Relaxed structures from a DFT study of Ni at the Σ3 (112)[1-10] symmetric tilt grain boundary in fcc Cu

They can include metastable forms and reference structures, such as a clean host or a free molecule. Learned potentials proposed many of the starting structures, and made any amorphous part.

A periodic cell (Cu231Ni), relaxed in r2SCAN with the first 20 atoms held:
232
Lattice="5.0567 6.1932 0 -5.0567 6.1932 0 0 0 42.5377" pbc="T T T"
Cu 0 0.061 0.922
Cu -1.264 4.151 0.874
Cu 1.264 4.15 0.874
Cu -2.528 6.254 0.922
Cu 0 6.254 0.922
Cu 2.528 6.254 0.922
Cu -1.264 10.344 0.874
Cu 1.264 10.344 0.874
Cu -2.529 3.63 40.982
Cu 0 3.63 40.982
Cu 2.529 3.63 40.982
Cu 0 9.823 40.982
Cu -3.793 5.758 41.424
Cu -1.264 5.758 41.424
Cu 1.264 5.758 41.424
Cu 3.793 5.758 41.424
Cu -1.264 1.926 42.401
Cu 1.264 1.926 42.401
Cu -1.264 8.119 42.401
Cu 1.264 8.119 42.401
Cu 0.001 2.329 2.027
Cu -2.527 8.522 2.027
Cu 0.002 8.522 2.027
Cu 2.53 8.522 2.026
Cu -3.791 6.579 2.96
Cu -1.262 6.579 2.96
Cu 1.266 6.579 2.96
Cu 3.794 6.579 2.96
Cu -2.525 4.493 3.243
Cu 0.003 4.494 3.243
Cu 2.532 4.493 3.243
Cu 0.003 10.687 3.243
Cu -1.261 2.531 4.215
Cu 1.267 2.531 4.215
Cu -1.261 8.724 4.215
Cu 1.267 8.724 4.215
Cu 0.002 0.48 5.035
Cu -2.526 6.673 5.035
Cu 0.002 6.673 5.035
Cu 2.53 6.673 5.035
Cu -1.263 4.609 5.564
Cu 1.266 4.609 5.564
Cu -1.263 10.802 5.564
Cu 1.265 10.802 5.564
Cu 0.001 2.574 6.404
Cu -2.527 8.767 6.404
Cu 0.001 8.767 6.404
Cu 2.529 8.767 6.404
Cu -3.793 6.696 7.165
Cu -1.264 6.696 7.165
Cu 1.264 6.696 7.165
Cu 3.792 6.696 7.165
Cu -2.53 4.636 7.811
Cu -0.002 4.636 7.811
Cu 2.527 4.636 7.812
Cu -0.002 10.829 7.812
Cu -1.266 2.582 8.592
Cu 1.263 2.582 8.593
Cu -1.266 8.775 8.592
Cu 1.263 8.775 8.593
Cu -0.003 0.515 9.33
Cu -2.531 6.708 9.331
Cu -0.003 6.708 9.331
Cu 2.526 6.708 9.33
Cu -1.268 4.648 10.025
Cu 1.26 4.648 10.025
Cu 3.789 4.648 10.025
Cu 1.261 10.841 10.025
Cu -0.004 2.588 10.782
Cu -2.532 8.782 10.783
Cu -0.004 8.782 10.783
Cu 2.525 8.782 10.783
Cu -3.797 6.719 11.511
Cu -1.269 6.718 11.512
Cu 1.26 6.719 11.511
Cu 3.788 6.719 11.512
Cu -2.534 4.655 12.221
Cu -0.006 4.655 12.221
Cu 2.523 4.656 12.221
Cu -0.005 10.849 12.221
Cu -1.27 2.595 12.979
Cu 1.258 2.595 12.978
Cu -1.27 8.788 12.979
Cu 1.258 8.788 12.978
Cu -0.007 0.533 13.697
Cu -2.536 6.726 13.697
Cu -0.006 6.727 13.697
Cu 2.522 6.727 13.697
Cu -3.8 4.662 14.408
Cu -1.272 4.662 14.409
Cu 1.257 4.662 14.408
Cu 3.785 4.662 14.408
Cu -0.007 2.601 15.186
Cu -2.536 8.794 15.186
Cu -0.008 8.794 15.186
Cu 2.52 8.794 15.186
Cu -3.801 6.737 15.878
Cu -1.273 6.738 15.877
Cu 1.256 6.737 15.879
Cu 3.784 6.738 15.878
Cu -2.538 4.668 16.586
Cu -0.009 4.668 16.586
Cu 2.519 4.667 16.585
Cu -0.009 10.861 16.585
Cu -1.274 2.61 17.415
Cu 1.254 2.609 17.415
Cu -1.274 8.803 17.414
Cu 1.254 8.802 17.415
Cu -0.01 0.559 18.044
Cu -2.538 6.752 18.043
Cu -0.01 6.752 18.043
Cu 2.518 6.752 18.044
Cu -3.804 4.673 18.748
Cu -1.275 4.674 18.748
Cu 1.254 4.673 18.748
Cu 3.782 4.675 18.747
Cu -0.011 2.654 19.722
Cu -2.539 8.846 19.721
Cu -0.011 8.846 19.721
Cu 2.517 8.847 19.722
Cu -3.804 6.714 20.164
Cu -1.274 6.714 20.164
Cu 1.255 6.714 20.165
Cu 3.782 6.719 20.166
Cu -1.275 4.358 21.141
Cu 1.254 4.362 21.139
Cu -1.275 10.555 21.135
Cu 1.253 10.555 21.139
Cu -1.278 2.128 22.14
Cu 1.251 2.131 22.134
Cu -1.278 8.325 22.129
Cu 1.249 8.325 22.134
Cu -0.016 0.028 22.211
Cu -2.54 6.222 22.207
Cu -0.011 6.222 22.207
Cu 2.521 6.222 22.211
Cu -2.545 3.942 23.298
Cu -0.011 3.943 23.298
Cu 2.52 3.951 23.296
Cu -0.019 10.144 23.296
Cu -3.817 5.878 24.236
Cu -1.278 5.879 24.237
Cu 1.262 5.879 24.236
Ni 3.779 5.874 24.229
Cu -0.023 1.76 24.501
Cu -2.546 7.966 24.493
Cu -0.013 7.966 24.492
Cu 2.521 7.954 24.5
Cu -1.28 3.725 25.478
Cu 1.248 3.726 25.477
Cu -1.279 9.933 25.469
Cu 1.25 9.919 25.476
Cu -2.546 5.773 26.302
Cu -0.012 5.774 26.302
Cu 2.522 5.777 26.296
Cu -0.022 11.97 26.296
Cu -1.279 1.648 26.822
Cu 1.249 1.646 26.819
Cu -1.279 7.844 26.811
Cu 1.25 7.84 26.818
Cu -2.543 3.68 27.666
Cu -0.014 3.68 27.666
Cu 2.514 3.681 27.662
Cu -0.014 9.874 27.662
Cu -3.807 5.754 28.426
Cu -1.277 5.755 28.426
Cu 1.253 5.755 28.425
Cu 3.78 5.755 28.427
Cu -0.011 1.622 29.071
Cu -2.54 7.816 29.068
Cu -0.011 7.816 29.068
Cu 2.517 7.816 29.071
Cu -1.275 3.678 29.852
Cu 1.254 3.678 29.852
Cu -1.275 9.871 29.851
Cu 1.252 9.872 29.852
Cu -2.538 5.746 30.591
Cu -0.01 5.746 30.591
Cu 2.519 5.746 30.592
Cu -0.01 11.94 30.592
Cu -1.273 1.615 31.286
Cu 1.256 1.615 31.283
Cu -1.273 7.809 31.282
Cu 1.255 7.808 31.283
Cu -2.537 3.676 32.042
Cu -0.008 3.676 32.042
Cu 2.52 3.676 32.042
Cu -0.009 9.869 32.042
Cu -3.8 5.741 32.772
Cu -1.271 5.74 32.772
Cu 1.257 5.741 32.772
Cu 3.785 5.74 32.773
Cu -0.006 1.612 33.482
Cu -2.534 7.805 33.48
Cu -0.007 7.805 33.48
Cu 2.522 7.805 33.482
Cu -1.27 3.674 34.238
Cu 1.259 3.674 34.238
Cu -1.27 9.867 34.239
Cu 1.258 9.867 34.238
Cu -2.533 5.737 34.957
Cu -0.004 5.737 34.957
Cu 2.523 5.737 34.957
Cu -0.005 11.93 34.957
Cu -1.268 1.61 35.67
Cu 1.261 1.61 35.67
Cu -1.268 7.803 35.669
Cu 1.26 7.803 35.67
Cu -2.532 3.672 36.446
Cu -0.003 3.672 36.446
Cu 2.525 3.672 36.446
Cu -0.003 9.865 36.446
Cu -3.795 5.731 37.138
Cu -1.267 5.73 37.138
Cu 1.262 5.731 37.138
Cu 3.79 5.73 37.138
Cu -0.001 1.609 37.847
Cu -2.53 7.802 37.847
Cu -0.002 7.802 37.847
Cu 2.527 7.802 37.847
Cu -1.265 3.668 38.675
Cu 1.263 3.668 38.675
Cu -1.265 9.862 38.675
Cu 1.263 9.862 38.675
Cu -2.529 5.72 39.303
Cu 0 5.721 39.303
Cu 2.528 5.72 39.303
Cu 0 11.914 39.303
Cu -1.263 1.607 40.01
Cu 1.265 1.607 40.01
Cu -1.263 7.8 40.011
Cu 1.265 7.8 40.01

A periodic cell (Cu231Ni), relaxed in r2SCAN with the first 20 atoms held:
232
Lattice="5.0567 6.1932 0 -5.0567 6.1932 0 0 0 42.5377" pbc="T T T"
Cu 0 0.061 0.922
Cu -1.264 4.151 0.874
Cu 1.264 4.15 0.874
Cu -2.528 6.254 0.922
Cu 0 6.254 0.922
Cu 2.528 6.254 0.922
Cu -1.264 10.344 0.874
Cu 1.264 10.344 0.874
Cu -2.529 3.63 40.982
Cu 0 3.63 40.982
Cu 2.529 3.63 40.982
Cu 0 9.823 40.982
Cu -3.793 5.758 41.424
Cu -1.264 5.758 41.424
Cu 1.264 5.758 41.424
Cu 3.793 5.758 41.424
Cu -1.264 1.926 42.401
Cu 1.264 1.926 42.401
Cu -1.264 8.119 42.401
Cu 1.264 8.119 42.401
Cu 0.002 2.329 2.027
Cu -2.527 8.522 2.027
Cu 0.001 8.523 2.027
Cu 2.53 8.523 2.026
Cu -3.791 6.58 2.96
Cu -1.263 6.58 2.96
Cu 1.266 6.58 2.96
Cu 3.794 6.58 2.96
Cu -2.525 4.495 3.241
Cu 0.003 4.495 3.242
Cu 2.532 4.495 3.241
Cu 0.003 10.688 3.242
Cu -1.262 2.533 4.215
Cu 1.267 2.533 4.215
Cu -1.262 8.726 4.215
Cu 1.267 8.726 4.215
Cu 0.002 0.483 5.035
Cu -2.527 6.677 5.036
Cu 0.002 6.677 5.035
Cu 2.53 6.677 5.035
Cu -1.263 4.612 5.563
Cu 1.266 4.612 5.563
Cu -1.263 10.806 5.563
Cu 1.266 10.806 5.563
Cu 0.001 2.578 6.404
Cu -2.527 8.771 6.404
Cu 0.001 8.771 6.405
Cu 2.529 8.771 6.404
Cu -3.793 6.701 7.165
Cu -1.264 6.701 7.165
Cu 1.264 6.7 7.165
Cu 3.792 6.701 7.165
Cu -2.53 4.64 7.812
Cu -0.002 4.64 7.811
Cu 2.527 4.64 7.811
Cu -0.002 10.834 7.811
Cu -1.266 2.587 8.592
Cu 1.262 2.587 8.593
Cu -1.266 8.78 8.593
Cu 1.263 8.78 8.593
Cu -0.003 0.52 9.331
Cu -2.531 6.713 9.33
Cu -0.003 6.714 9.331
Cu 2.526 6.713 9.33
Cu -3.797 4.653 10.025
Cu -1.268 4.653 10.025
Cu 1.26 4.653 10.024
Cu 3.789 4.653 10.024
Cu -0.004 2.595 10.783
Cu -2.532 8.787 10.782
Cu -0.004 8.788 10.783
Cu 2.524 8.787 10.783
Cu -3.797 6.725 11.511
Cu -1.269 6.725 11.511
Cu 1.259 6.725 11.512
Cu 3.788 6.725 11.512
Cu -2.534 4.662 12.221
Cu -0.006 4.662 12.222
Cu 2.522 4.662 12.22
Cu -0.006 10.855 12.222
Cu -1.27 2.601 12.98
Cu 1.258 2.602 12.978
Cu -1.27 8.795 12.978
Cu 1.258 8.795 12.98
Cu -0.007 0.541 13.696
Cu -2.535 6.733 13.696
Cu -0.007 6.734 13.696
Cu 2.521 6.733 13.697
Cu -3.801 4.669 14.408
Cu -1.272 4.669 14.408
Cu 1.256 4.668 14.409
Cu 3.785 4.668 14.409
Cu -0.007 2.609 15.19
Cu -2.537 8.802 15.185
Cu -0.01 8.802 15.19
Cu 2.52 8.803 15.187
Cu -3.801 6.746 15.877
Cu -1.274 6.746 15.877
Cu 1.254 6.746 15.876
Cu 3.784 6.746 15.877
Cu -2.538 4.678 16.586
Cu -0.009 4.676 16.585
Cu 2.519 4.676 16.582
Cu -0.011 10.87 16.585
Cu -1.273 2.619 17.416
Cu 1.26 2.619 17.424
Cu -1.281 8.812 17.423
Cu 1.252 8.812 17.415
Cu -0.011 0.567 18.039
Cu -2.539 6.769 18.044
Cu -0.009 6.76 18.039
Cu 2.518 6.761 18.038
Cu -3.804 4.688 18.744
Cu -1.273 4.688 18.744
Cu 1.26 4.68 18.745
Cu 3.776 4.679 18.744
Cu 0.003 2.668 19.715
Ni -2.54 8.856 19.705
Cu -0.025 8.861 19.715
Cu 2.517 8.86 19.716
Cu -3.795 6.737 20.156
Cu -1.283 6.737 20.156
Cu 1.25 6.73 20.156
Cu 3.785 6.73 20.156
Cu -1.273 4.378 21.13
Cu 1.262 4.375 21.122
Cu -1.284 10.568 21.122
Cu 1.25 10.57 21.13
Cu -1.279 2.143 22.116
Cu 1.253 2.149 22.094
Cu -1.284 8.342 22.093
Cu 1.248 8.336 22.116
Cu -0.012 0.04 22.201
Cu -2.541 6.237 22.206
Cu -0.013 6.233 22.201
Cu 2.516 6.235 22.202
Cu -0.013 3.95 23.283
Cu -2.543 3.951 23.285
Cu 2.514 3.951 23.283
Cu -0.017 10.143 23.283
Cu -3.808 5.878 24.236
Cu -1.278 5.879 24.236
Cu 1.249 5.88 24.235
Cu 3.778 5.88 24.235
Cu -0.015 1.776 24.474
Cu -2.545 7.968 24.473
Cu -0.018 7.969 24.474
Cu 2.512 7.969 24.483
Cu -1.28 3.724 25.472
Cu 1.249 3.724 25.47
Cu -1.282 9.917 25.47
Cu 1.247 9.918 25.472
Cu -2.544 5.769 26.305
Cu -0.015 5.769 26.304
Cu 2.513 5.771 26.304
Cu -0.016 11.962 26.305
Cu -1.277 1.644 26.811
Cu 1.25 1.643 26.81
Cu -1.279 7.837 26.81
Cu 1.248 7.837 26.811
Cu -2.543 3.675 27.662
Cu -0.013 3.675 27.661
Cu 2.514 3.676 27.662
Cu -0.015 9.868 27.661
Cu -3.806 5.749 28.428
Cu -1.277 5.749 28.428
Cu 1.251 5.749 28.428
Cu 3.779 5.749 28.428
Cu -0.011 1.617 29.066
Cu -2.54 7.811 29.065
Cu -0.012 7.81 29.067
Cu 2.517 7.811 29.065
Cu -1.275 3.672 29.85
Cu 1.253 3.672 29.851
Cu -1.275 9.865 29.851
Cu 1.253 9.865 29.85
Cu -2.538 5.741 30.591
Cu -0.01 5.741 30.591
Cu 2.518 5.741 30.591
Cu -0.01 11.934 30.591
Cu -1.273 1.61 31.282
Cu 1.256 1.61 31.282
Cu -1.273 7.804 31.282
Cu 1.256 7.804 31.282
Cu -2.537 3.672 32.04
Cu -0.008 3.671 32.041
Cu 2.52 3.671 32.041
Cu -0.008 9.865 32.041
Cu -3.8 5.736 32.772
Cu -1.272 5.736 32.772
Cu 1.257 5.736 32.772
Cu 3.785 5.736 32.772
Cu -0.006 1.608 33.48
Cu -2.535 7.801 33.48
Cu -0.006 7.801 33.48
Cu 2.522 7.801 33.48
Cu -1.27 3.67 34.237
Cu 1.258 3.67 34.238
Cu -1.27 9.863 34.238
Cu 1.258 9.864 34.237
Cu -2.533 5.734 34.956
Cu -0.005 5.734 34.956
Cu 2.524 5.734 34.957
Cu -0.005 11.927 34.956
Cu -1.268 1.607 35.669
Cu 1.26 1.607 35.669
Cu -1.268 7.8 35.669
Cu 1.26 7.8 35.669
Cu -2.532 3.67 36.445
Cu -0.003 3.669 36.445
Cu 2.525 3.669 36.445
Cu -0.004 9.863 36.445
Cu -3.795 5.728 37.138
Cu -1.267 5.728 37.138
Cu 1.262 5.728 37.138
Cu 3.79 5.728 37.138
Cu -0.001 1.607 37.847
Cu -2.53 7.8 37.847
Cu -0.001 7.8 37.847
Cu 2.527 7.8 37.847
Cu -1.265 3.667 38.674
Cu 1.263 3.667 38.675
Cu -1.265 9.86 38.674
Cu 1.263 9.86 38.674
Cu -2.529 5.719 39.303
Cu 0 5.72 39.303
Cu 2.528 5.719 39.304
Cu 0 11.913 39.303
Cu -1.263 1.606 40.01
Cu 1.265 1.606 40.01
Cu -1.263 7.799 40.01
Cu 1.265 7.8 40.01

A periodic cell (Cu231Ni), relaxed in r2SCAN with the first 20 atoms held:
232
Lattice="5.0567 6.1932 0 -5.0567 6.1932 0 0 0 42.5377" pbc="T T T"
Cu 0 0.061 0.922
Cu -1.264 4.151 0.874
Cu 1.264 4.15 0.874
Cu -2.528 6.254 0.922
Cu 0 6.254 0.922
Cu 2.528 6.254 0.922
Cu -1.264 10.344 0.874
Cu 1.264 10.344 0.874
Cu -2.529 3.63 40.982
Cu 0 3.63 40.982
Cu 2.529 3.63 40.982
Cu 0 9.823 40.982
Cu -3.793 5.758 41.424
Cu -1.264 5.758 41.424
Cu 1.264 5.758 41.424
Cu 3.793 5.758 41.424
Cu -1.264 1.926 42.401
Cu 1.264 1.926 42.401
Cu -1.264 8.119 42.401
Cu 1.264 8.119 42.401
Cu 0.002 2.329 2.027
Cu -2.527 8.522 2.027
Cu 0.002 8.522 2.027
Cu 2.53 8.522 2.027
Cu -3.791 6.579 2.96
Cu -1.262 6.579 2.96
Cu 1.266 6.579 2.96
Cu 3.794 6.579 2.96
Cu -2.525 4.493 3.243
Cu 0.003 4.493 3.243
Cu 2.532 4.493 3.243
Cu 0.003 10.687 3.243
Cu -1.261 2.531 4.215
Cu 1.267 2.531 4.216
Cu -1.261 8.724 4.215
Cu 1.267 8.724 4.215
Cu 0.002 0.48 5.035
Cu -2.526 6.673 5.035
Cu 0.002 6.673 5.035
Cu 2.53 6.673 5.035
Cu -1.263 4.609 5.565
Cu 1.266 4.609 5.564
Cu -1.263 10.802 5.565
Cu 1.265 10.802 5.564
Cu 0.001 2.574 6.405
Cu -2.527 8.767 6.405
Cu 0.001 8.767 6.405
Cu 2.53 8.767 6.405
Cu -3.793 6.696 7.165
Cu -1.264 6.696 7.165
Cu 1.264 6.696 7.165
Cu 3.792 6.696 7.165
Cu -2.53 4.635 7.812
Cu -0.001 4.635 7.812
Cu 2.527 4.635 7.812
Cu -0.002 10.829 7.812
Cu -1.266 2.581 8.593
Cu 1.262 2.582 8.593
Cu -1.266 8.775 8.593
Cu 1.263 8.775 8.593
Cu -0.002 0.514 9.331
Cu -2.531 6.708 9.331
Cu -0.003 6.708 9.331
Cu 2.526 6.708 9.331
Cu -1.268 4.647 10.025
Cu 1.26 4.647 10.025
Cu 3.789 4.647 10.025
Cu 1.26 10.84 10.025
Cu -0.004 2.587 10.784
Cu -2.533 8.781 10.782
Cu -0.004 8.781 10.782
Cu 2.525 8.781 10.784
Cu -3.797 6.718 11.513
Cu -1.269 6.718 11.512
Cu 1.259 6.718 11.513
Cu 3.788 6.718 11.512
Cu -2.534 4.655 12.222
Cu -0.006 4.655 12.221
Cu 2.522 4.655 12.221
Cu -0.006 10.848 12.221
Cu -1.27 2.594 12.98
Cu 1.258 2.594 12.98
Cu -1.27 8.787 12.978
Cu 1.258 8.787 12.98
Cu -0.007 0.532 13.698
Cu -2.535 6.726 13.698
Cu -0.008 6.726 13.698
Cu 2.521 6.726 13.698
Cu -3.8 4.661 14.409
Cu -1.272 4.661 14.41
Cu 1.256 4.661 14.409
Cu 3.785 4.66 14.408
Cu -0.008 2.6 15.187
Cu -2.536 8.793 15.186
Cu -0.008 8.793 15.186
Cu 2.52 8.793 15.187
Cu -3.8 6.736 15.881
Cu -1.273 6.736 15.881
Cu 1.254 6.736 15.881
Cu 3.784 6.737 15.878
Cu -2.538 4.665 16.587
Cu -0.009 4.665 16.587
Cu 2.519 4.666 16.583
Cu -0.01 10.859 16.583
Cu -1.274 2.611 17.419
Cu 1.256 2.608 17.416
Cu -1.274 8.801 17.414
Cu 1.252 8.801 17.416
Cu -0.009 0.558 18.042
Cu -2.534 6.751 18.05
Cu -0.015 6.751 18.05
Cu 2.517 6.751 18.042
Cu -3.806 4.672 18.745
Cu -1.274 4.684 18.749
Cu 1.258 4.672 18.745
Cu 3.782 4.673 18.743
Cu -0.009 2.658 19.721
Cu -2.53 8.835 19.724
Cu -0.02 8.834 19.724
Cu 2.516 8.85 19.721
Cu -3.79 6.718 20.157
Ni -1.274 6.709 20.154
Cu 1.241 6.718 20.157
Cu 3.782 6.721 20.156
Cu -1.276 4.379 21.127
Cu 1.252 4.369 21.132
Cu -1.276 10.566 21.129
Cu 1.253 10.563 21.132
Cu -1.279 2.141 22.116
Cu 1.248 2.138 22.121
Cu -1.279 8.334 22.094
Cu 1.25 8.331 22.121
Cu -0.01 0.036 22.198
Cu -2.533 6.234 22.194
Cu -0.02 6.234 22.194
Cu 2.514 6.229 22.198
Cu -2.543 3.95 23.285
Cu -0.014 3.949 23.285
Cu 2.515 3.947 23.287
Cu -0.016 10.14 23.288
Cu -3.806 5.882 24.23
Cu -1.279 5.879 24.232
Cu 1.248 5.882 24.23
Cu 3.778 5.882 24.231
Cu -0.016 1.776 24.485
Cu -2.544 7.968 24.485
Cu -0.018 7.968 24.485
Cu 2.511 7.969 24.485
Cu -1.28 3.727 25.473
Cu 1.248 3.729 25.472
Cu -1.28 9.922 25.473
Cu 1.248 9.922 25.472
Cu -2.544 5.776 26.302
Cu -0.015 5.776 26.302
Cu 2.513 5.775 26.301
Cu -0.015 11.969 26.301
Cu -1.279 1.648 26.815
Cu 1.249 1.649 26.816
Cu -1.279 7.842 26.815
Cu 1.25 7.843 26.816
Cu -2.542 3.682 27.663
Cu -0.014 3.682 27.663
Cu 2.514 3.682 27.663
Cu -0.014 9.875 27.663
Cu -3.806 5.756 28.427
Cu -1.277 5.755 28.427
Cu 1.252 5.756 28.427
Cu 3.78 5.755 28.428
Cu -0.012 1.624 29.068
Cu -2.54 7.817 29.068
Cu -0.011 7.817 29.068
Cu 2.518 7.817 29.068
Cu -1.275 3.678 29.852
Cu 1.253 3.679 29.851
Cu -1.275 9.872 29.852
Cu 1.253 9.872 29.851
Cu -2.538 5.747 30.591
Cu -0.01 5.747 30.591
Cu 2.518 5.747 30.592
Cu -0.009 11.941 30.592
Cu -1.273 1.616 31.283
Cu 1.256 1.616 31.283
Cu -1.273 7.809 31.283
Cu 1.256 7.809 31.283
Cu -2.537 3.677 32.042
Cu -0.008 3.676 32.042
Cu 2.52 3.677 32.042
Cu -0.008 9.87 32.042
Cu -3.8 5.741 32.772
Cu -1.272 5.741 32.772
Cu 1.257 5.741 32.772
Cu 3.785 5.741 32.772
Cu -0.006 1.612 33.481
Cu -2.535 7.806 33.481
Cu -0.006 7.806 33.481
Cu 2.522 7.806 33.481
Cu -1.27 3.674 34.238
Cu 1.258 3.674 34.238
Cu -1.27 9.867 34.238
Cu 1.258 9.867 34.238
Cu -2.533 5.737 34.957
Cu -0.005 5.737 34.957
Cu 2.524 5.737 34.957
Cu -0.005 11.931 34.957
Cu -1.268 1.61 35.67
Cu 1.26 1.61 35.669
Cu -1.268 7.803 35.669
Cu 1.261 7.803 35.669
Cu -2.532 3.672 36.446
Cu -0.003 3.672 36.446
Cu 2.525 3.672 36.446
Cu -0.003 9.866 36.446
Cu -3.795 5.731 37.138
Cu -1.267 5.731 37.138
Cu 1.262 5.731 37.138
Cu 3.79 5.73 37.138
Cu -0.001 1.609 37.847
Cu -2.53 7.802 37.847
Cu -0.001 7.802 37.847
Cu 2.527 7.802 37.847
Cu -1.265 3.669 38.675
Cu 1.263 3.668 38.675
Cu -1.265 9.862 38.675
Cu 1.263 9.862 38.675
Cu -2.529 5.721 39.303
Cu 0 5.721 39.303
Cu 2.528 5.721 39.303
Cu 0 11.914 39.303
Cu -1.263 1.607 40.01
Cu 1.265 1.607 40.01
Cu -1.263 7.8 40.01
Cu 1.265 7.8 40.01
